Relaxed crystal structures

Ni4CoO8 (C2/m), relaxed in r2SCAN+U:
{"group": "C2/m", "cell": {"a": 9.774, "b": 5.6, "c": 5.719, "beta": 124.12}, "sites": [["Ni", "2a", 0, 0, 0], ["Ni", "2d", 0, 0.5, 0.5], ["Ni", "4e", 0.25, 0.25, 0], ["Co", "2b", 0, 0.5, 0], ["O", "4i", 0.2489, 0, 0.2135], ["O", "4i", 0.2655, 0, 0.7981], ["O", "8j", 0.0208, 0.2637, 0.7876]]}

GdNi2O4 (Fd-3m), relaxed in r2SCAN+U:
{"group": "Fd-3m", "origin": 2, "cell": {"a": 8.724}, "sites": [["Gd", "8a", 0.125, 0.125, 0.125], ["Ni", "16d", 0.5, 0.5, 0.5], ["O", "32e", 0.2673, 0.2673, 0.2673]]}
